Relaxed structures from a DFT study of hexafluorobutadiene adsorbed on β-Si3N4(0001) with 6.0 OH and 6.0 NH per nm²

They can include metastable forms and reference structures, such as a clean host or a free molecule. Learned potentials proposed many of the starting structures, and made any amorphous part.

A slab (C4F6H36N60O9Si45), relaxed in r2SCAN+rVV10 with the first 60 atoms held:
160
Lattice="13.1581 0 0 -6.5791 11.3953 0 0 0 29" pbc="T T F"
H 10.907 0.976 5
H 6.859 1.361 5
H 1.971 1.461 5
H 4.328 4.775 5
H 0.28 5.159 5
H 8.55 5.26 5
H -2.251 8.573 5
H 6.859 8.957 5
H 1.971 9.058 5
H 4.546 1.866 5.36
H -0.657 2.727 5.36
H 9.268 3.005 5.359
H -2.033 5.664 5.36
H 5.922 6.525 5.36
H 2.689 6.803 5.359
H 4.546 9.463 5.36
H -0.657 10.323 5.36
H -3.89 10.602 5.359
N 8.772 0 6.197
Si 10.487 0.212 6.197
Si 7.731 1.379 6.197
Si 1.52 2.207 6.197
N -0.203 2.392 6.197
N 4.609 2.426 6.197
N 8.752 2.779 6.197
N 2.193 3.798 6.197
Si 3.908 4.011 6.197
Si 1.152 5.177 6.197
Si 8.099 6.006 6.197
N -1.97 6.225 6.197
N 6.376 6.191 6.197
N 2.173 6.577 6.197
N -4.386 7.597 6.197
Si -2.672 7.809 6.197
Si 7.731 8.975 6.197
Si 1.52 9.804 6.197
N -0.203 9.989 6.197
N 4.609 10.023 6.197
N -4.406 10.375 6.197
N 4.386 0 7.649
N 10.985 1.02 7.649
N 1.97 1.372 7.649
N 6.782 1.406 7.649
Si 5.059 1.591 7.649
Si -1.152 2.42 7.649
Si 9.251 3.586 7.649
N -2.193 3.799 7.649
N 4.406 4.818 7.649
N 0.203 5.205 7.649
N 8.549 5.171 7.649
Si -1.52 5.389 7.649
Si 5.427 6.218 7.649
Si 2.672 7.384 7.649
N 4.386 7.597 7.649
N -2.173 8.617 7.649
N 1.97 8.969 7.649
N 6.782 9.003 7.649
Si 5.059 9.188 7.649
Si -1.152 10.017 7.649
Si -3.908 11.183 7.649
N 8.772 0 9.119
Si 10.492 0.198 9.098
Si 7.739 1.39 9.098
Si 1.505 2.209 9.099
N -0.22 2.397 9.098
N 4.614 2.409 9.101
N 8.764 2.791 9.098
N 2.193 3.799 9.118
Si 3.914 3.996 9.099
Si 1.162 5.189 9.098
Si 8.082 6.008 9.098
N -1.967 6.207 9.098
N 6.357 6.196 9.101
N 2.187 6.591 9.101
N -4.386 7.598 9.12
Si -2.666 7.795 9.097
Si 7.74 8.989 9.099
Si 1.504 9.806 9.098
N -0.222 9.994 9.101
N 4.614 10.004 9.101
N -4.393 10.39 9.101
N 10.997 0.993 10.548
N 0.22 5.229 10.548
N 8.52 5.175 10.549
N -2.162 8.589 10.549
N 1.94 1.377 10.553
N 6.8 1.429 10.551
Si 5.079 1.589 10.568
Si -1.166 2.404 10.56
Si 9.245 3.606 10.56
N 4.414 4.792 10.551
Si -1.5 5.382 10.558
Si 5.413 6.202 10.565
Si 2.664 7.404 10.565
N 1.94 8.974 10.552
N 6.802 9.026 10.553
Si 5.081 9.184 10.565
Si -1.167 10.003 10.564
Si -3.915 11.204 10.567
N 4.386 0.001 10.66
N -2.194 3.797 10.653
N 4.386 7.597 10.665
Si 10.472 0.222 12.016
Si 7.737 1.365 12.014
Si 1.53 2.221 12.019
N -0.173 2.425 11.966
N 4.567 2.444 11.973
N 8.764 2.737 11.966
Si 3.888 4.018 12.018
Si 1.15 5.161 12.017
Si 8.114 6.014 12.017
N -2.018 6.232 11.961
N 6.411 6.216 11.971
N 2.175 6.538 11.973
Si -2.69 7.808 12.009
Si 7.735 8.959 12.021
Si 1.533 9.82 12.015
N -0.172 10.019 11.974
N 4.569 10.041 11.971
N -4.397 10.332 11.972
N 8.774 0.002 12.14
N 2.189 3.802 12.14
N 8.771 7.595 12.146
H 9.532 2.647 12.631
H -0.48 3.136 12.63
H -2.48 5.611 12.625
H 2.946 6.441 12.635
H 6.105 6.928 12.635
H 4.108 9.42 12.636
H -0.485 10.732 12.634
H 4.128 1.823 12.652
H -3.638 10.27 12.65
H -0.558 5.763 13.25
H -1.294 8.974 13.211
H 1.871 0.459 13.293
O 10.926 1.09 13.32
O 6.783 1.322 13.331
O 2.036 1.412 13.337
H 11.843 1.401 13.252
H 6.042 1.945 13.3
H 8.446 4.239 13.258
O 4.338 4.892 13.321
O 0.168 5.123 13.32
H 5.258 5.194 13.259
O 8.639 5.187 13.322
H 1.862 8.045 13.258
O -2.205 8.652 13.316
O 6.754 8.916 13.324
O 2.052 8.995 13.327
H 6.031 9.559 13.258
F 4.391 0.091 14.289
F -3.97 9.859 15.395
C -1.828 10.757 15.388
F 0.047 8.584 15.51
C -0.462 10.842 15.817
C 0.375 9.803 15.873
C -2.772 9.976 15.905
F 6.577 0.652 16.206
F 1.591 9.868 16.338
F -2.605 9.214 16.954

A slab (C4F6H36N60O9Si45), relaxed in r2SCAN+rVV10 with the first 60 atoms held:
160
Lattice="13.1581 0 0 -6.5791 11.3953 0 0 0 29" pbc="T T F"
H 10.907 0.976 5
H 6.859 1.361 5
H 1.971 1.461 5
H 4.328 4.775 5
H 0.28 5.159 5
H 8.55 5.26 5
H -2.251 8.573 5
H 6.859 8.957 5
H 1.971 9.058 5
H 4.546 1.866 5.36
H -0.657 2.727 5.36
H 9.268 3.005 5.359
H -2.033 5.664 5.36
H 5.922 6.525 5.36
H 2.689 6.803 5.359
H 4.546 9.463 5.36
H -0.657 10.323 5.36
H -3.89 10.602 5.359
N 8.772 0 6.197
Si 10.487 0.212 6.197
Si 7.731 1.379 6.197
Si 1.52 2.207 6.197
N -0.203 2.392 6.197
N 4.609 2.426 6.197
N 8.752 2.779 6.197
N 2.193 3.798 6.197
Si 3.908 4.011 6.197
Si 1.152 5.177 6.197
Si 8.099 6.006 6.197
N -1.97 6.225 6.197
N 6.376 6.191 6.197
N 2.173 6.577 6.197
N -4.386 7.597 6.197
Si -2.672 7.809 6.197
Si 7.731 8.975 6.197
Si 1.52 9.804 6.197
N -0.203 9.989 6.197
N 4.609 10.023 6.197
N -4.406 10.375 6.197
N 4.386 0 7.649
N 10.985 1.02 7.649
N 1.97 1.372 7.649
N 6.782 1.406 7.649
Si 5.059 1.591 7.649
Si -1.152 2.42 7.649
Si 9.251 3.586 7.649
N -2.193 3.799 7.649
N 4.406 4.818 7.649
N 0.203 5.205 7.649
N 8.549 5.171 7.649
Si -1.52 5.389 7.649
Si 5.427 6.218 7.649
Si 2.672 7.384 7.649
N 4.386 7.597 7.649
N -2.173 8.617 7.649
N 1.97 8.969 7.649
N 6.782 9.003 7.649
Si 5.059 9.188 7.649
Si -1.152 10.017 7.649
Si -3.908 11.183 7.649
N 8.773 -0.001 9.117
Si 10.493 0.198 9.098
Si 7.74 1.389 9.098
Si 1.504 2.21 9.097
N -0.222 2.399 9.099
N 4.615 2.409 9.1
N 8.764 2.792 9.101
N 2.192 3.798 9.12
Si 3.913 3.997 9.099
Si 1.16 5.189 9.099
Si 8.083 6.008 9.098
N -1.966 6.207 9.1
N 6.358 6.196 9.1
N 2.186 6.589 9.1
N -4.386 7.597 9.12
Si -2.665 7.796 9.098
Si 7.74 8.988 9.098
Si 1.505 9.806 9.098
N -0.22 9.995 9.1
N 4.614 10.005 9.1
N -4.391 10.388 9.1
N 10.996 0.996 10.547
N 1.941 1.375 10.547
N 6.8 1.422 10.55
N 4.411 4.797 10.549
N -2.162 8.593 10.548
N 1.943 8.971 10.547
Si 5.081 1.591 10.566
Si -1.167 2.407 10.562
Si 9.24 3.605 10.566
N 0.219 5.226 10.55
N 8.521 5.176 10.551
Si -1.502 5.386 10.565
Si 5.414 6.203 10.565
Si 2.665 7.401 10.564
N 6.8 9.026 10.55
Si 5.079 9.184 10.565
Si -1.163 10.004 10.563
Si -3.912 11.203 10.562
N 4.388 0.002 10.665
N 10.961 3.799 10.665
N 4.386 7.597 10.664
Si 10.472 0.223 12.014
Si 7.73 1.355 12.017
Si 1.535 2.218 12.012
N -0.169 2.424 11.965
N 4.575 2.457 11.961
N 8.748 2.736 11.975
Si 3.89 4.022 12.018
Si 1.15 5.157 12.018
Si 8.116 6.019 12.018
N -2.012 6.245 11.97
N 6.414 6.219 11.969
N 2.175 6.532 11.97
Si -2.688 7.822 12.014
Si 7.73 8.958 12.018
Si 1.54 9.813 12.014
N -0.165 10.013 11.971
N 4.572 10.043 11.97
N -4.4 10.332 11.969
N 2.191 3.797 12.147
N -4.384 7.6 12.148
N 2.197 11.393 12.13
H 9.517 2.644 12.638
H -0.474 3.136 12.63
H -2.474 5.626 12.635
H 2.945 6.44 12.634
H 6.102 6.923 12.637
H 4.107 9.423 12.634
H -3.63 10.24 12.632
H -0.465 10.73 12.632
H 4.185 1.842 12.672
H 1.859 0.418 13.212
H 11.841 1.404 13.247
H -1.3 9.006 13.214
O 10.923 1.095 13.317
O 6.781 1.262 13.339
O 2.032 1.369 13.315
H 8.449 4.244 13.257
O 4.331 4.903 13.32
O 0.171 5.115 13.323
H 5.255 5.192 13.274
O 8.643 5.192 13.322
H -0.551 5.76 13.261
H 1.872 8.04 13.258
O -2.218 8.698 13.311
O 6.752 8.919 13.323
O 2.068 8.988 13.319
H 6.026 9.559 13.255
H 6.097 1.937 13.428
F 4.653 2.221 15.043
F -4.06 10.277 15.225
C 3.857 1.394 15.775
F 2.217 3.042 15.769
C -2.887 10.335 15.816
C 4.356 0.077 16.041
C 2.665 1.872 16.128
F -2.474 9.162 16.209
F -1.003 11.383 16.611
F 1.794 1.204 16.843

A slab (C4F6H36N60O9Si45), relaxed in r2SCAN+rVV10 with the first 60 atoms held:
160
Lattice="13.1581 0 0 -6.5791 11.3953 0 0 0 29" pbc="T T F"
H 10.907 0.976 5
H 6.859 1.361 5
H 1.971 1.461 5
H 4.328 4.775 5
H 0.28 5.159 5
H 8.55 5.26 5
H -2.251 8.573 5
H 6.859 8.957 5
H 1.971 9.058 5
H 4.546 1.866 5.36
H -0.657 2.727 5.36
H 9.268 3.005 5.359
H -2.033 5.664 5.36
H 5.922 6.525 5.36
H 2.689 6.803 5.359
H 4.546 9.463 5.36
H -0.657 10.323 5.36
H -3.89 10.602 5.359
N 8.772 0 6.197
Si 10.487 0.212 6.197
Si 7.731 1.379 6.197
Si 1.52 2.207 6.197
N -0.203 2.392 6.197
N 4.609 2.426 6.197
N 8.752 2.779 6.197
N 2.193 3.798 6.197
Si 3.908 4.011 6.197
Si 1.152 5.177 6.197
Si 8.099 6.006 6.197
N -1.97 6.225 6.197
N 6.376 6.191 6.197
N 2.173 6.577 6.197
N -4.386 7.597 6.197
Si -2.672 7.809 6.197
Si 7.731 8.975 6.197
Si 1.52 9.804 6.197
N -0.203 9.989 6.197
N 4.609 10.023 6.197
N -4.406 10.375 6.197
N 4.386 0 7.649
N 10.985 1.02 7.649
N 1.97 1.372 7.649
N 6.782 1.406 7.649
Si 5.059 1.591 7.649
Si -1.152 2.42 7.649
Si 9.251 3.586 7.649
N -2.193 3.799 7.649
N 4.406 4.818 7.649
N 0.203 5.205 7.649
N 8.549 5.171 7.649
Si -1.52 5.389 7.649
Si 5.427 6.218 7.649
Si 2.672 7.384 7.649
N 4.386 7.597 7.649
N -2.173 8.617 7.649
N 1.97 8.969 7.649
N 6.782 9.003 7.649
Si 5.059 9.188 7.649
Si -1.152 10.017 7.649
Si -3.908 11.183 7.649
Si 10.493 0.197 9.097
Si 7.74 1.389 9.098
Si 1.504 2.209 9.098
N -0.221 2.4 9.097
N 4.616 2.409 9.101
N 8.764 2.791 9.099
N 2.193 3.797 9.122
Si 3.914 3.996 9.099
Si 1.161 5.189 9.098
Si 8.082 6.009 9.098
N -1.965 6.209 9.099
N 6.356 6.195 9.101
N 2.187 6.589 9.1
N -4.386 7.598 9.119
Si -2.665 7.797 9.099
Si 7.741 8.989 9.099
Si 1.504 9.805 9.098
N -0.221 9.994 9.101
N 4.614 10.004 9.101
N -4.391 10.389 9.101
N 2.194 11.394 9.116
N 10.998 0.995 10.545
N 1.937 1.374 10.55
N 8.519 5.176 10.549
N 1.941 8.971 10.549
N 6.804 1.425 10.552
Si 5.084 1.589 10.568
Si -1.171 2.41 10.556
Si 9.241 3.608 10.561
N 4.41 4.792 10.551
N 0.22 5.228 10.55
Si -1.501 5.387 10.562
Si 5.413 6.2 10.566
Si 2.665 7.402 10.564
N -2.162 8.592 10.552
N 6.802 9.027 10.552
Si 5.081 9.183 10.564
Si -1.164 10.003 10.566
Si -3.91 11.203 10.565
N 4.388 0.002 10.661
N 10.961 3.802 10.654
N 4.387 7.596 10.664
Si 10.476 0.221 12.012
Si 7.741 1.359 12.016
Si 1.521 2.218 12.012
N -0.178 2.437 11.958
N 4.573 2.447 11.966
N 8.76 2.738 11.968
Si 3.888 4.013 12.017
Si 1.15 5.158 12.018
Si 8.114 6.017 12.017
N -2.011 6.24 11.969
N 6.411 6.214 11.971
N 2.179 6.53 11.97
Si -2.687 7.817 12.018
Si 7.735 8.958 12.019
Si 1.537 9.816 12.015
N -0.166 10.018 11.973
N 4.575 10.04 11.971
N -4.394 10.332 11.974
N -4.385 7.597 12.143
N 2.202 11.392 12.128
N 2.188 3.795 12.156
H 9.529 2.648 12.631
H -0.485 3.146 12.623
H -2.477 5.62 12.631
H 2.949 6.44 12.632
H 6.1 6.918 12.64
H 4.105 9.422 12.632
H -3.623 10.245 12.638
H -0.477 10.721 12.644
H 4.185 1.816 12.665
H 1.844 0.409 13.18
H 11.847 1.405 13.243
H 6.026 9.558 13.246
O 10.931 1.091 13.316
O 6.815 1.285 13.35
O 1.982 1.363 13.318
H 8.45 4.24 13.251
O 4.33 4.885 13.325
O 0.173 5.122 13.326
H 5.255 5.17 13.286
O 8.642 5.189 13.321
H -0.554 5.762 13.255
H 1.871 8.04 13.252
O -2.238 8.675 13.329
O 6.756 8.923 13.324
H -1.327 9.005 13.27
O 2.066 8.988 13.319
H 6.144 1.97 13.452
F 4.342 0.196 14.324
F 5.293 2.682 15.401
C 3.875 0.777 15.466
C 4.038 2.195 15.582
C 3.067 3.069 15.857
F 1.812 2.736 16.006
F 3.267 4.341 16.056
F -3.539 10.105 16.133
C -3.308 11.373 16.344
F 2.812 0.381 17.502

A slab (C4F6H36N60O9Si45), relaxed in r2SCAN+rVV10 with the first 60 atoms held:
160
Lattice="13.1581 0 0 -6.5791 11.3953 0 0 0 29" pbc="T T F"
H 10.907 0.976 5
H 6.859 1.361 5
H 1.971 1.461 5
H 4.328 4.775 5
H 0.28 5.159 5
H 8.55 5.26 5
H -2.251 8.573 5
H 6.859 8.957 5
H 1.971 9.058 5
H 4.546 1.866 5.36
H -0.657 2.727 5.36
H 9.268 3.005 5.359
H -2.033 5.664 5.36
H 5.922 6.525 5.36
H 2.689 6.803 5.359
H 4.546 9.463 5.36
H -0.657 10.323 5.36
H -3.89 10.602 5.359
N 8.772 0 6.197
Si 10.487 0.212 6.197
Si 7.731 1.379 6.197
Si 1.52 2.207 6.197
N -0.203 2.392 6.197
N 4.609 2.426 6.197
N 8.752 2.779 6.197
N 2.193 3.798 6.197
Si 3.908 4.011 6.197
Si 1.152 5.177 6.197
Si 8.099 6.006 6.197
N -1.97 6.225 6.197
N 6.376 6.191 6.197
N 2.173 6.577 6.197
N -4.386 7.597 6.197
Si -2.672 7.809 6.197
Si 7.731 8.975 6.197
Si 1.52 9.804 6.197
N -0.203 9.989 6.197
N 4.609 10.023 6.197
N -4.406 10.375 6.197
N 4.386 0 7.649
N 10.985 1.02 7.649
N 1.97 1.372 7.649
N 6.782 1.406 7.649
Si 5.059 1.591 7.649
Si -1.152 2.42 7.649
Si 9.251 3.586 7.649
N -2.193 3.799 7.649
N 4.406 4.818 7.649
N 0.203 5.205 7.649
N 8.549 5.171 7.649
Si -1.52 5.389 7.649
Si 5.427 6.218 7.649
Si 2.672 7.384 7.649
N 4.386 7.597 7.649
N -2.173 8.617 7.649
N 1.97 8.969 7.649
N 6.782 9.003 7.649
Si 5.059 9.188 7.649
Si -1.152 10.017 7.649
Si -3.908 11.183 7.649
N 8.773 -0.001 9.117
Si 10.493 0.198 9.098
Si 7.74 1.389 9.098
Si 1.504 2.21 9.097
N -0.222 2.399 9.099
N 4.615 2.41 9.1
N 8.764 2.792 9.101
N 2.192 3.798 9.12
Si 3.913 3.997 9.099
Si 1.16 5.189 9.099
Si 8.083 6.008 9.098
N -1.966 6.207 9.1
N 6.358 6.196 9.1
N 2.186 6.589 9.1
N -4.386 7.597 9.12
Si -2.665 7.796 9.098
Si 7.74 8.988 9.099
Si 1.505 9.806 9.097
N -0.22 9.995 9.1
N 4.614 10.005 9.1
N -4.392 10.388 9.1
N 10.996 0.996 10.547
N 1.941 1.375 10.547
N 4.411 4.797 10.548
N -2.162 8.594 10.548
N 1.943 8.971 10.547
N 6.8 1.422 10.55
Si 5.081 1.592 10.566
Si -1.167 2.408 10.562
Si 9.24 3.605 10.566
N 0.219 5.226 10.55
N 8.521 5.176 10.551
Si -1.502 5.386 10.565
Si 5.414 6.203 10.565
Si 2.665 7.402 10.564
N 6.8 9.026 10.55
Si 5.079 9.184 10.565
Si -1.163 10.004 10.563
Si -3.912 11.203 10.563
N 4.388 0.002 10.665
N 10.961 3.799 10.665
N 4.386 7.597 10.664
Si 10.471 0.223 12.014
Si 7.73 1.355 12.017
Si 1.535 2.219 12.012
N -0.169 2.424 11.966
N 4.575 2.458 11.96
N 8.747 2.736 11.975
Si 3.89 4.023 12.018
Si 1.15 5.157 12.018
Si 8.116 6.019 12.018
N -2.012 6.246 11.97
N 6.414 6.219 11.969
N 2.175 6.532 11.97
Si -2.688 7.822 12.014
Si 7.731 8.958 12.018
Si 1.541 9.813 12.014
N -0.165 10.013 11.97
N 4.572 10.043 11.97
N -4.4 10.333 11.969
N 2.191 3.798 12.147
N -4.384 7.601 12.147
N 2.197 11.393 12.13
H 9.517 2.644 12.638
H -0.474 3.136 12.63
H -2.474 5.626 12.635
H 2.945 6.44 12.633
H 6.102 6.923 12.637
H 4.107 9.424 12.635
H -3.631 10.241 12.632
H -0.465 10.73 12.632
H 4.186 1.843 12.672
H 1.859 0.42 13.215
H 11.841 1.405 13.247
H -1.299 9.005 13.215
O 10.923 1.095 13.317
O 6.78 1.261 13.339
O 2.032 1.371 13.315
H 8.449 4.244 13.256
O 4.33 4.906 13.318
O 0.171 5.115 13.323
H 5.254 5.194 13.273
O 8.643 5.192 13.322
H -0.551 5.76 13.261
H 1.873 8.04 13.257
O -2.218 8.698 13.311
O 6.753 8.919 13.323
O 2.068 8.988 13.319
H 6.026 9.56 13.255
H 6.101 1.939 13.434
F 4.669 2.276 15.034
F -4.03 10.323 15.229
F 2.226 3.084 15.747
C 3.877 1.447 15.769
C -2.856 10.388 15.818
C 4.381 0.134 16.039
C 2.681 1.92 16.115
F -2.437 9.219 16.213
F 5.602 0.052 16.608
F 1.812 1.25 16.83
